Relaxed crystal structures

Sr16V12O39 (P1), relaxed in r2SCAN:
{"group": "P1", "cell": {"a": 7.676, "b": 8.618, "c": 14.277, "alpha": 79.54, "beta": 82.28, "gamma": 63.55}, "sites": [["Sr", "1a", 0, 0, 0], ["Sr", "1a", 0.0262, 0.0755, 0.7326], ["Sr", "1a", 0.1613, 0.3787, 0.5441], ["Sr", "1a", 0.1923, 0.4463, 0.275], ["Sr", "1a", 0.229, 0.5171, -0.0001], ["Sr", "1a", 0.2673, 0.5763, 0.7336], ["Sr", "1a", 0.4172, 0.8685, 0.5429], ["Sr", "1a", 0.4489, 0.9333, 0.2753], ["Sr", "1a", 0.4841, -0.0001, 0.0004], ["Sr", "1a", 0.5151, 0.0751, 0.7363], ["Sr", "1a", 0.673, 0.3783, 0.5427], ["Sr", "1a", 0.7083, 0.4464, 0.2748], ["Sr", "1a", 0.7379, 0.5177, -0.0001], ["Sr", "1a", 0.7725, 0.5788, 0.7336], ["Sr", "1a", 0.9269, 0.8697, 0.5425], ["Sr", "1a", 0.9643, 0.9335, 0.2753], ["V", "1a", 0.0607, 0.1571, 0.4127], ["V", "1a", 0.0961, 0.223, 0.1377], ["V", "1a", 0.1283, 0.2942, 0.8641], ["V", "1a", 0.3123, 0.6522, 0.4145], ["V", "1a", 0.3452, 0.7231, 0.1411], ["V", "1a", 0.3816, 0.7902, 0.8599], ["V", "1a", 0.5583, 0.152, 0.4306], ["V", "1a", 0.5981, 0.2273, 0.122], ["V", "1a", 0.6312, 0.2959, 0.8543], ["V", "1a", 0.8102, 0.6565, 0.4156], ["V", "1a", 0.8467, 0.7209, 0.1401], ["V", "1a", 0.8785, 0.7993, 0.8576], ["O", "1a", 0.0006, 0.5494, 0.8669], ["O", "1a", 0.0438, 0.1202, 0.5542], ["O", "1a", 0.0564, 0.6557, 0.4136], ["O", "1a", 0.0785, 0.1918, 0.2715], ["O", "1a", 0.1012, 0.7209, 0.1401], ["O", "1a", 0.1114, 0.2583, 0.0046], ["O", "1a", 0.1294, 0.7938, 0.8625], ["O", "1a", 0.146, 0.3314, 0.721], ["O", "1a", 0.1843, 0.9093, 0.4128], ["O", "1a", 0.2218, 0.9721, 0.1373], ["O", "1a", 0.2561, 0.0389, 0.8652], ["O", "1a", 0.2909, 0.6245, 0.555], ["O", "1a", 0.3266, 0.6919, 0.2786], ["O", "1a", 0.3265, 0.1595, 0.4039], ["O", "1a", 0.356, 0.2228, 0.1419], ["O", "1a", 0.3679, 0.7469, 0.0021], ["O", "1a", 0.3802, 0.2938, 0.8639], ["O", "1a", 0.3957, 0.8326, 0.7195], ["O", "1a", 0.4353, 0.4061, 0.415], ["O", "1a", 0.4771, 0.4538, 0.1525], ["O", "1a", 0.5035, 0.5481, 0.8587], ["O", "1a", 0.541, 0.1221, 0.5599], ["O", "1a", 0.5656, 0.6555, 0.4136], ["O", "1a", 0.5922, 0.7209, 0.14], ["O", "1a", 0.6125, 0.2602, 0.9997], ["O", "1a", 0.6296, 0.7941, 0.8627], ["O", "1a", 0.6478, 0.3292, 0.7188], ["O", "1a", 0.6837, 0.9126, 0.4091], ["O", "1a", 0.7106, 0.9872, 0.1512], ["O", "1a", 0.7573, 0.0403, 0.86], ["O", "1a", 0.7925, 0.6216, 0.5562], ["O", "1a", 0.7963, 0.1597, 0.4042], ["O", "1a", 0.8292, 0.6893, 0.273], ["O", "1a", 0.8344, 0.2227, 0.1422], ["O", "1a", 0.8545, 0.7719, 0.0075], ["O", "1a", 0.8783, 0.294, 0.8636], ["O", "1a", 0.8991, 0.827, 0.7198], ["O", "1a", 0.9384, 0.4016, 0.4126], ["O", "1a", 0.9694, 0.477, 0.1368]]}

Sr4V3O10 (I4/mmm), relaxed in r2SCAN:
{"group": "I4/mmm", "cell": {"a": 3.83, "c": 27.953}, "sites": [["Sr", "4e", 0, 0, 0.5684], ["Sr", "4e", 0, 0, 0.7025], ["V", "2a", 0, 0, 0], ["V", "4e", 0, 0, 0.1386], ["O", "4c", 0, 0.5, 0], ["O", "8g", 0, 0.5, 0.1377], ["O", "4e", 0, 0, 0.068], ["O", "4e", 0, 0, 0.2084]]}

Sr12Co10O27 (P1), relaxed in r2SCAN:
{"group": "P1", "cell": {"a": 9.384, "b": 9.42, "c": 9.945, "alpha": 90.49, "beta": 118.1, "gamma": 119.41}, "sites": [["Sr", "1a", 0, 0, 0], ["Sr", "1a", -0.0007, 0.5024, 0.4967], ["Sr", "1a", 0.1787, 0.9175, 0.743], ["Sr", "1a", 0.1793, 0.4167, 0.2469], ["Sr", "1a", 0.3509, 0.143, 0.5057], ["Sr", "1a", 0.3614, 0.6496, 0.012], ["Sr", "1a", 0.4509, 0.5522, 0.7397], ["Sr", "1a", 0.4541, 0.0519, 0.2374], ["Sr", "1a", 0.6303, 0.2831, 0.0114], ["Sr", "1a", 0.6344, 0.7865, 0.4981], ["Sr", "1a", 0.8168, 0.7002, 0.2544], ["Sr", "1a", 0.8205, 0.1951, 0.7469], ["Co", "1a", 0.0202, 0.6658, 0.0506], ["Co", "1a", 0.2157, 0.2579, 0.835], ["Co", "1a", 0.2152, 0.758, 0.3356], ["Co", "1a", 0.405, 0.3489, 0.1265], ["Co", "1a", 0.4129, 0.8548, 0.6281], ["Co", "1a", 0.6046, 0.4479, 0.4206], ["Co", "1a", 0.5998, 0.9456, 0.9132], ["Co", "1a", 0.8023, 0.5539, 0.7046], ["Co", "1a", 0.8187, 0.0499, 0.2109], ["Co", "1a", 0.9972, 0.1527, 0.5341], ["O", "1a", 0.1137, 0.3635, 0.6931], ["O", "1a", 0.117, 0.8723, 0.2025], ["O", "1a", 0.1575, 0.3148, 0.9828], ["O", "1a", 0.1656, 0.8178, 0.486], ["O", "1a", 0.2823, 0.7124, 0.1937], ["O", "1a", 0.2833, 0.2159, 0.694], ["O", "1a", 0.3015, 0.1413, 0.9807], ["O", "1a", 0.3083, 0.6481, 0.4834], ["O", "1a", 0.3418, 0.7472, 0.7677], ["O", "1a", 0.3422, 0.246, 0.2731], ["O", "1a", 0.4748, 0.4568, 0.9843], ["O", "1a", 0.477, 0.9589, 0.4833], ["O", "1a", 0.5093, 0.5541, 0.2714], ["O", "1a", 0.5176, 0.0652, 0.7717], ["O", "1a", 0.5345, 0.9894, 0.0543], ["O", "1a", 0.5427, 0.4978, 0.5645], ["O", "1a", 0.6526, 0.3825, 0.2706], ["O", "1a", 0.6588, 0.8881, 0.7679], ["O", "1a", 0.6986, 0.8381, 0.0529], ["O", "1a", 0.7081, 0.3442, 0.5712], ["O", "1a", 0.8183, 0.9487, 0.3667], ["O", "1a", 0.8527, 0.6559, 0.5448], ["O", "1a", 0.8511, 0.1465, 0.0571], ["O", "1a", 0.96, 0.5485, 0.1903], ["O", "1a", 0.9642, 0.0552, 0.6873], ["O", "1a", 0.9961, 0.2544, 0.3778], ["O", "1a", 1.0016, 0.7388, 0.8768]]}

Sr5Cr5O14 (R-3m), relaxed in r2SCAN:
{"group": "R-3m", "cell": {"a": 5.493, "c": 34.495}, "sites": [["Sr", "3a", 0, 0, 0], ["Sr", "6c", 0, 0, 0.1931], ["Sr", "6c", 0, 0, 0.4097], ["Cr", "3b", 0, 0, 0.5], ["Cr", "6c", 0, 0, 0.1016], ["Cr", "6c", 0, 0, 0.2899], ["O", "6c", 0, 0, 0.3388], ["O", "18h", 0.1642, 0.8358, 0.9366], ["O", "18h", 0.1664, 0.8336, 0.1331]]}

Sr3Fe2O5 (Immm), relaxed in r2SCAN:
{"group": "Immm", "cell": {"a": 3.526, "b": 3.939, "c": 20.798}, "sites": [["Sr", "2a", 0, 0, 0], ["Sr", "4i", 0, 0, 0.1871], ["Fe", "4i", 0, 0, 0.4039], ["O", "2c", 0.5, 0.5, 0], ["O", "4i", 0, 0, 0.3079], ["O", "4j", 0.5, 0, 0.0953]]}
